Relaxed structures: P63/mmc Mg(10-10) on Pm-3m Ni3Si(100)

8 cells of Mg(10-10) on 11 of Ni3Si(100), with [1-21-6] along [013]; the film is strained by +1.4% and −1.4% in the plane and +0.3% along its normal. The learned potential PET-MAD placed the film on the substrate, for up to three pairs of terminations. DFT then relaxed up to 6 Å on each side of the interface, with the rest of the substrate held and the rest of the film rigid, and the same atoms of each slab alone.

The interface (Mg80Ni132Si44), relaxed in r2SCAN+rVV10:
256
Lattice="3.4579 10.3737 0 -10.3737 6.9158 0 0 0 38.4" pbc="T T F"
Ni -1.728 1.729 6.506
Ni -5.186 5.187 6.506
Ni -1.728 5.187 6.506
Ni 1.729 5.187 6.506
Ni -8.644 8.645 6.506
Ni -5.186 8.645 6.506
Ni -1.728 8.645 6.506
Ni 1.73 8.645 6.506
Ni -5.186 12.103 6.506
Ni -1.728 12.103 6.506
Ni -5.186 15.561 6.506
Si 0 0.001 6.641
Si -3.458 3.459 6.641
Si 0 3.459 6.641
Si -6.915 6.917 6.641
Si -3.458 6.917 6.641
Si 0 6.917 6.641
Si -6.916 10.375 6.641
Si -3.458 10.375 6.641
Si 0 10.375 6.641
Si -6.915 13.833 6.641
Si -3.458 13.833 6.641
Ni -0.001 1.73 8.255
Ni -5.187 3.46 8.256
Ni -1.729 3.46 8.256
Ni -6.917 5.188 8.255
Ni -3.459 5.188 8.255
Ni -0.001 5.188 8.255
Ni -8.645 6.918 8.256
Ni -5.187 6.918 8.256
Ni -1.729 6.918 8.256
Ni 1.728 6.918 8.256
Ni -6.917 8.646 8.255
Ni -3.459 8.646 8.255
Ni -0.001 8.646 8.255
Ni -8.645 10.376 8.256
Ni -5.187 10.376 8.256
Ni -1.729 10.376 8.256
Ni 1.729 10.376 8.256
Ni -6.917 12.104 8.255
Ni -3.459 12.104 8.255
Ni -0.001 12.104 8.255
Ni -5.187 13.834 8.256
Ni -6.917 15.561 8.255
Ni -1.73 1.729 9.986
Si -3.456 3.458 10
Si 0.002 3.458 10
Ni -5.188 5.187 9.986
Ni -1.73 5.187 9.986
Ni 1.728 5.187 9.986
Si -10.372 6.916 10
Si -6.914 6.916 10
Si -3.456 6.916 10
Si 0.002 6.916 10
Ni -8.646 8.645 9.986
Ni -5.188 8.645 9.986
Ni -1.73 8.645 9.986
Ni 1.728 8.645 9.986
Si -6.914 10.374 10
Si -3.456 10.374 10
Si 0.002 10.374 10
Ni -5.188 12.103 9.986
Ni -1.73 12.103 9.986
Si -6.914 13.832 10
Si -3.456 13.832 10
Ni -5.188 15.561 9.986
Ni 0 1.729 11.706
Ni -5.187 3.458 11.706
Ni -1.729 3.458 11.706
Ni -6.916 5.187 11.706
Ni -3.458 5.187 11.706
Ni 0 5.187 11.706
Ni -8.645 6.916 11.706
Ni -5.187 6.916 11.706
Ni -1.729 6.916 11.706
Ni 1.729 6.916 11.706
Ni -6.916 8.645 11.706
Ni -3.458 8.645 11.706
Ni 0 8.645 11.706
Ni -8.645 10.374 11.706
Ni -5.187 10.374 11.706
Ni -1.729 10.374 11.706
Ni 1.729 10.374 11.706
Ni -6.916 12.103 11.706
Ni -3.458 12.103 11.706
Ni 0 12.103 11.706
Ni -5.187 13.832 11.706
Ni -6.916 15.56 11.706
Si 0 0 13.435
Ni -1.729 1.729 13.435
Si -3.458 3.458 13.435
Si 0 3.458 13.435
Ni -5.187 5.187 13.435
Ni -1.729 5.187 13.435
Ni 1.729 5.187 13.435
Si -6.916 6.916 13.435
Si -3.458 6.916 13.435
Si 0 6.916 13.435
Ni -8.645 8.645 13.435
Ni -5.187 8.645 13.435
Ni -1.729 8.645 13.435
Ni 1.729 8.645 13.435
Si -6.916 10.374 13.435
Si -3.458 10.374 13.435
Si 0 10.374 13.435
Ni -5.187 12.103 13.435
Ni -1.729 12.103 13.435
Si -6.916 13.832 13.435
Si -3.458 13.832 13.435
Ni -5.187 15.56 13.435
Ni -3.452 5.181 15.145
Ni -6.914 8.648 15.142
Ni -8.646 10.373 15.142
Ni -5.185 10.375 15.147
Ni 0.004 12.117 15.145
Ni -6.923 15.552 15.115
Ni -0.007 1.725 15.192
Ni -1.725 3.45 15.171
Ni -5.188 3.462 15.16
Ni -6.922 5.189 15.181
Ni -0.001 5.187 15.154
Ni -8.651 6.919 15.177
Ni -5.195 6.926 15.16
Ni -1.729 6.924 15.153
Ni 1.729 6.91 15.17
Ni -3.465 8.656 15.164
Ni 0.005 8.656 15.168
Ni -1.726 10.382 15.171
Ni 1.731 10.387 15.151
Ni -6.911 12.096 15.173
Ni -3.444 12.089 15.181
Ni -5.177 13.799 15.156
Si -3.475 6.918 16.841
Si -0.012 6.932 16.844
Ni -5.266 15.504 16.821
Ni -1.785 1.722 16.916
Si 0.02 3.46 16.885
Ni -5.154 5.197 16.854
Ni -1.733 5.182 16.858
Si -6.908 6.949 16.915
Ni -8.607 8.684 16.864
Ni -5.218 8.693 16.886
Ni -1.746 8.664 16.865
Ni 1.772 8.679 16.85
Si -6.922 10.367 16.942
Si 0.022 10.416 16.897
Si 3.433 10.351 16.92
Ni -5.17 12.03 16.904
Ni -8.64 12.067 16.871
Ni -1.665 12.132 16.884
Si -6.908 13.811 16.906
Si -3.452 13.791 16.909
Si -3.433 3.469 16.974
Si -3.468 10.359 16.97
Ni -6.961 5.164 18.423
Ni 0.034 1.706 18.507
Ni 0.004 5.247 18.545
Ni -8.658 6.853 18.452
Ni -1.714 6.931 18.513
Ni 1.688 6.939 18.475
Ni 0.01 8.673 18.505
Ni -1.678 10.389 18.544
Ni -5.162 3.513 18.584
Ni -1.626 3.488 18.586
Ni -3.45 5.281 18.569
Ni -5.211 6.929 18.567
Ni -3.475 8.543 18.558
Ni -6.955 8.687 18.63
Ni 1.713 10.339 18.638
Ni -6.918 12.075 18.573
Ni -3.397 12.094 18.59
Ni -5.193 13.8 18.557
Ni -6.92 15.507 18.641
Ni -5.179 10.344 18.749
Ni -8.714 10.39 18.651
Ni 0.003 12.149 18.755
Mg -1.438 1.652 20.499
Mg -5.577 5.274 20.46
Mg -0.094 7.089 20.459
Mg -8.69 8.211 20.482
Mg -3.142 9.956 20.489
Mg -7.458 13.521 20.548
Mg -5.047 15.449 20.535
Mg -3.057 3.897 20.561
Mg -0.184 10.193 20.613
Mg -4.889 12.322 20.592
Mg -3.049 6.877 20.69
Mg -5.549 8.318 20.741
Mg -7.184 10.613 20.671
Mg -1.938 12.576 20.748
Mg 0.116 4.06 20.762
Mg 2.532 9.318 20.935
Mg -7.127 6.379 22.946
Mg -1.554 8.803 22.97
Mg -4.509 4.552 23.116
Mg 1.147 7.167 23.088
Mg -9.861 7.99 23.092
Mg -4.189 10.597 23.098
Mg -1.959 2.826 23.153
Mg -6.69 12.33 23.155
Mg -1.678 5.823 23.59
Mg -3.852 13.669 23.55
Mg -6.969 9.282 23.745
Mg 0.891 4.123 23.847
Mg -4.313 7.571 23.753
Mg 1.243 10.164 23.768
Mg -1.323 11.844 23.789
Mg -6.454 15.359 23.75
Mg -0.66 1.954 25.727
Mg -3.253 3.683 25.727
Mg -5.847 5.412 25.727
Mg -8.44 7.141 25.727
Mg -0.227 8.006 25.727
Mg -2.821 9.735 25.727
Mg -5.414 11.464 25.727
Mg -8.008 13.193 25.727
Mg -0.444 4.98 26.636
Mg -3.037 6.709 26.636
Mg -5.63 8.438 26.636
Mg 2.582 9.302 26.636
Mg -8.224 10.167 26.636
Mg -0.011 11.031 26.636
Mg -2.605 12.76 26.636
Mg -5.198 14.489 26.636
Mg -1.956 2.821 28.486
Mg -4.549 4.55 28.486
Mg -7.143 6.279 28.486
Mg 1.07 7.143 28.486
Mg -9.736 8.008 28.486
Mg -1.524 8.872 28.486
Mg -4.117 10.601 28.486
Mg -6.711 12.33 28.486
Mg 0.853 4.116 29.349
Mg -1.741 5.845 29.349
Mg -4.334 7.574 29.349
Mg -6.928 9.303 29.349
Mg 1.285 10.167 29.349
Mg -1.309 11.896 29.349
Mg -3.902 13.625 29.349
Mg -6.495 15.354 29.349
Mg -0.66 1.955 31.272
Mg -3.254 3.684 31.272
Mg -5.847 5.413 31.272
Mg -8.44 7.142 31.272
Mg -0.228 8.006 31.272
Mg -2.821 9.735 31.272
Mg -5.415 11.464 31.272
Mg -8.008 13.193 31.272
Mg -0.444 4.981 32.042
Mg -3.038 6.71 32.042
Mg -5.631 8.439 32.042
Mg 2.582 9.303 32.042
Mg -8.224 10.168 32.042
Mg -0.012 11.032 32.042
Mg -2.605 12.761 32.042
Mg -5.199 14.49 32.042

The strained slab of P63/mmc Mg(10-10) alone (Mg80), relaxed in r2SCAN+rVV10:
80
Lattice="3.4579 10.3737 0 -10.3737 6.9158 0 0 0 25.6" pbc="T T F"
Mg -0.65 1.963 6.941
Mg -3.24 3.702 6.942
Mg -5.833 5.428 6.943
Mg -8.426 7.155 6.944
Mg -0.214 8.021 6.942
Mg -2.806 9.752 6.941
Mg -5.403 11.479 6.941
Mg -7.995 13.208 6.942
Mg -0.429 4.993 7.704
Mg -3.022 6.724 7.707
Mg -5.617 8.453 7.707
Mg 2.594 9.316 7.706
Mg -8.213 10.177 7.704
Mg 0.003 11.048 7.707
Mg -2.592 12.774 7.707
Mg -5.186 14.504 7.705
Mg -1.946 2.83 9.635
Mg -4.54 4.558 9.635
Mg -7.133 6.288 9.638
Mg 1.08 7.152 9.635
Mg -9.727 8.016 9.637
Mg -1.514 8.881 9.637
Mg -4.109 10.609 9.634
Mg -6.701 12.338 9.636
Mg 0.863 4.127 10.492
Mg -1.729 5.856 10.492
Mg -4.323 7.584 10.493
Mg -6.918 9.314 10.493
Mg 1.296 10.178 10.493
Mg -1.299 11.907 10.494
Mg -3.892 13.636 10.492
Mg -6.485 15.364 10.492
Mg -0.65 1.965 12.344
Mg -3.244 3.694 12.344
Mg -5.837 5.423 12.344
Mg -8.43 7.152 12.344
Mg -0.218 8.017 12.344
Mg -2.811 9.745 12.344
Mg -5.405 11.474 12.344
Mg -7.998 13.203 12.344
Mg -0.434 4.991 13.253
Mg -3.027 6.72 13.253
Mg -5.621 8.449 13.253
Mg 2.592 9.313 13.253
Mg -8.214 10.178 13.253
Mg -0.002 11.042 13.253
Mg -2.595 12.771 13.253
Mg -5.189 14.5 13.253
Mg -1.946 2.832 15.103
Mg -4.54 4.561 15.103
Mg -7.133 6.29 15.103
Mg 1.079 7.154 15.103
Mg -9.727 8.018 15.103
Mg -1.514 8.883 15.103
Mg -4.107 10.612 15.103
Mg -6.701 12.341 15.103
Mg 0.862 4.126 15.966
Mg -1.731 5.855 15.966
Mg -4.325 7.584 15.966
Mg -6.918 9.313 15.966
Mg 1.295 10.178 15.966
Mg -1.299 11.907 15.966
Mg -3.892 13.636 15.966
Mg -6.486 15.365 15.966
Mg -0.65 1.966 17.889
Mg -3.244 3.695 17.889
Mg -5.837 5.424 17.889
Mg -8.431 7.153 17.889
Mg -0.218 8.017 17.889
Mg -2.812 9.746 17.889
Mg -5.405 11.475 17.889
Mg -7.999 13.204 17.889
Mg -0.435 4.992 18.659
Mg -3.028 6.721 18.659
Mg -5.621 8.45 18.659
Mg 2.591 9.314 18.659
Mg -8.215 10.179 18.659
Mg -0.002 11.043 18.659
Mg -2.596 12.772 18.659
Mg -5.189 14.501 18.659

The interface (Mg80Ni132Si44), relaxed in r2SCAN+rVV10:
256
Lattice="3.4579 10.3737 0 -10.3737 6.9158 0 0 0 40.32" pbc="T T F"
Ni -0.001 1.729 7.411
Ni -5.188 3.459 7.41
Ni -1.73 3.459 7.41
Ni -6.917 5.187 7.411
Ni -3.459 5.187 7.411
Ni -0.001 5.187 7.411
Ni -8.646 6.917 7.41
Ni -5.188 6.917 7.41
Ni -1.73 6.917 7.41
Ni 1.728 6.917 7.41
Ni -6.917 8.645 7.411
Ni -3.459 8.645 7.411
Ni -0.001 8.645 7.411
Ni -8.646 10.375 7.41
Ni -5.188 10.375 7.41
Ni -1.73 10.375 7.41
Ni 1.728 10.375 7.41
Ni -6.917 12.103 7.411
Ni -3.459 12.102 7.411
Ni -0.001 12.102 7.411
Ni -5.188 13.833 7.41
Ni -6.917 15.56 7.411
Si 0 0.001 9.01
Si -3.457 3.459 9.01
Si 0.001 3.459 9.01
Si -6.915 6.917 9.01
Si -3.457 6.917 9.01
Si 0 6.917 9.01
Si -6.915 10.375 9.01
Si -3.457 10.375 9.01
Si 0 10.375 9.01
Si -6.915 13.833 9.01
Si -3.457 13.833 9.01
Ni -1.73 1.73 9.054
Ni -5.188 5.187 9.054
Ni -1.73 5.187 9.054
Ni 1.728 5.187 9.054
Ni -8.646 8.645 9.054
Ni -5.188 8.645 9.054
Ni -1.73 8.645 9.054
Ni 1.728 8.645 9.054
Ni -5.188 12.103 9.054
Ni -1.73 12.103 9.054
Ni -5.188 15.561 9.054
Ni 0 1.729 10.763
Ni -5.188 3.458 10.764
Ni -1.73 3.458 10.764
Ni -6.916 5.187 10.763
Ni -3.458 5.187 10.763
Ni 0 5.187 10.763
Ni -8.646 6.916 10.764
Ni -5.188 6.916 10.764
Ni -1.73 6.916 10.764
Ni 1.728 6.916 10.764
Ni -6.916 8.645 10.763
Ni -3.458 8.645 10.763
Ni 0 8.645 10.763
Ni -8.646 10.374 10.764
Ni -5.188 10.374 10.764
Ni -1.73 10.374 10.764
Ni 1.728 10.374 10.764
Ni -6.916 12.102 10.763
Ni -3.458 12.102 10.763
Ni 0 12.102 10.763
Ni -5.188 13.832 10.764
Ni -6.916 15.56 10.763
Si 0 0 12.478
Ni -1.729 1.729 12.478
Si -3.458 3.458 12.478
Si 0 3.458 12.478
Ni -5.187 5.187 12.478
Ni -1.729 5.187 12.478
Ni 1.729 5.187 12.478
Si -6.916 6.916 12.478
Si -3.458 6.916 12.478
Si 0 6.916 12.478
Ni -8.645 8.645 12.478
Ni -5.187 8.645 12.478
Ni -1.729 8.645 12.478
Ni 1.729 8.645 12.478
Si -6.916 10.374 12.478
Si -3.458 10.374 12.478
Si 0 10.374 12.478
Ni -5.187 12.103 12.478
Ni -1.729 12.103 12.478
Si -6.916 13.832 12.478
Si -3.458 13.832 12.478
Ni -5.187 15.56 12.478
Ni 0 1.729 14.207
Ni -5.187 3.458 14.207
Ni -1.729 3.458 14.207
Ni -6.916 5.187 14.207
Ni -3.458 5.187 14.207
Ni 0 5.187 14.207
Ni -8.645 6.916 14.207
Ni -5.187 6.916 14.207
Ni -1.729 6.916 14.207
Ni 1.729 6.916 14.207
Ni -6.916 8.645 14.207
Ni -3.458 8.645 14.207
Ni 0 8.645 14.207
Ni -8.645 10.374 14.207
Ni -5.187 10.374 14.207
Ni -1.729 10.374 14.207
Ni 1.729 10.374 14.207
Ni -6.916 12.103 14.207
Ni -3.458 12.103 14.207
Ni 0 12.103 14.207
Ni -5.187 13.832 14.207
Ni -6.916 15.56 14.207
Ni -1.759 1.717 15.907
Si -3.473 3.474 15.889
Si 0.003 3.459 15.877
Ni -1.764 5.224 15.928
Si -6.911 6.908 15.932
Si -3.462 6.923 15.93
Si -0.008 6.947 15.888
Ni -8.608 8.611 15.93
Ni 1.727 8.643 15.938
Si -6.902 10.358 15.89
Si -3.466 10.371 15.928
Si -0.009 10.384 15.91
Ni -8.614 12.115 15.91
Si -6.907 13.821 15.91
Si -3.451 13.834 15.929
Si -6.909 17.257 15.886
Ni -5.189 5.227 15.97
Ni -5.188 8.605 15.971
Ni -1.752 8.661 15.958
Ni -5.178 12.105 15.958
Ni -1.738 12.095 15.956
Ni -5.161 15.545 15.955
Ni -0.01 1.689 17.535
Ni 0.011 5.227 17.538
Ni -5.154 3.49 17.637
Ni -1.748 3.463 17.594
Ni -5.222 10.341 17.645
Ni -8.62 10.369 17.605
Ni -6.917 15.517 17.646
Ni -3.414 5.223 17.728
Ni -8.654 6.874 17.708
Ni 1.717 6.91 17.67
Ni -1.716 6.956 17.714
Ni -6.958 8.609 17.733
Ni -3.457 8.643 17.741
Ni 0 8.69 17.653
Ni -1.73 10.412 17.718
Ni 1.738 10.382 17.661
Ni -6.955 12.073 17.688
Ni -3.453 12.104 17.728
Ni 0.037 12.133 17.683
Ni -5.189 13.799 17.709
Ni -6.919 5.18 17.752
Ni -5.19 6.91 17.777
Si -0.002 3.454 18.972
Si 0.009 7.006 19.247
Si -6.919 17.212 19.228
Si -3.337 3.486 19.299
Si -7.015 10.354 19.318
Si -3.493 10.354 19.271
Si 0.028 10.489 19.258
Si -6.952 13.715 19.262
Si -3.44 13.838 19.283
Si -6.989 6.887 19.359
Si -3.396 6.94 19.358
Ni 1.738 8.654 19.439
Ni -5.101 5.111 19.545
Ni -1.472 5.17 19.465
Ni -8.895 8.66 19.462
Ni -5.272 8.69 19.542
Ni -5.263 11.936 19.477
Ni -1.62 12.315 19.503
Ni -1.518 1.732 19.555
Ni 1.499 5.177 19.565
Ni -1.646 8.745 19.57
Ni -5.291 15.456 19.575
Mg -0.001 3.432 21.484
Mg -2.856 5.074 21.518
Mg -5.202 6.912 21.489
Mg -7.539 8.753 21.544
Mg 0.309 9.172 21.538
Mg -2.109 10.938 21.507
Mg -4.837 13.262 21.532
Mg -7.262 14.984 21.569
Mg -5.441 3.679 21.797
Mg -4.968 10.15 21.75
Mg -7.487 11.86 21.813
Mg 0.52 12.319 21.812
Mg -0.222 0.602 21.888
Mg 0.136 6.254 21.917
Mg -7.921 5.776 21.975
Mg -2.497 8.047 21.987
Mg -1.401 4.16 24.031
Mg -3.533 11.989 23.994
Mg -3.978 5.946 24.089
Mg -6.573 7.638 24.109
Mg 1.615 8.475 24.103
Mg -9.16 9.38 24.054
Mg -0.905 10.245 24.092
Mg -6.196 13.694 24.103
Mg -6.378 10.665 24.709
Mg -1.596 1.161 24.823
Mg -4.175 2.907 24.75
Mg -6.8 4.601 24.757
Mg 1.402 5.457 24.83
Mg -9.417 6.352 24.767
Mg -1.162 7.201 24.791
Mg -3.761 8.983 24.77
Mg -0.088 3.331 26.736
Mg -2.682 5.06 26.736
Mg -5.275 6.789 26.736
Mg -7.868 8.518 26.736
Mg 0.344 9.382 26.736
Mg -2.249 11.111 26.736
Mg -4.843 12.84 26.736
Mg -7.436 14.569 26.736
Mg -0.304 0.305 27.645
Mg -2.898 2.034 27.645
Mg -5.491 3.763 27.645
Mg -8.084 5.492 27.645
Mg 0.128 6.356 27.645
Mg -2.465 8.085 27.645
Mg -5.059 9.814 27.645
Mg -7.652 11.543 27.645
Mg -1.384 4.197 29.495
Mg -3.978 5.926 29.495
Mg -6.571 7.655 29.495
Mg 1.641 8.52 29.495
Mg -9.165 9.384 29.495
Mg -0.952 10.248 29.495
Mg -3.545 11.977 29.495
Mg -6.139 13.706 29.495
Mg -1.601 1.17 30.357
Mg -4.195 2.898 30.357
Mg -6.788 4.627 30.357
Mg 1.424 5.492 30.357
Mg -9.382 6.356 30.357
Mg -1.169 7.221 30.357
Mg -3.763 8.95 30.357
Mg -6.356 10.679 30.357
Mg -0.088 3.331 32.281
Mg -2.682 5.06 32.281
Mg -5.275 6.789 32.281
Mg -7.869 8.518 32.281
Mg 0.344 9.383 32.281
Mg -2.25 11.112 32.281
Mg -4.843 12.841 32.281
Mg -7.437 14.569 32.281
Mg -0.305 0.306 33.051
Mg -2.898 2.035 33.051
Mg -5.492 3.764 33.051
Mg -8.085 5.493 33.051
Mg 0.127 6.357 33.051
Mg -2.466 8.086 33.051
Mg -5.059 9.815 33.051
Mg -7.653 11.544 33.051
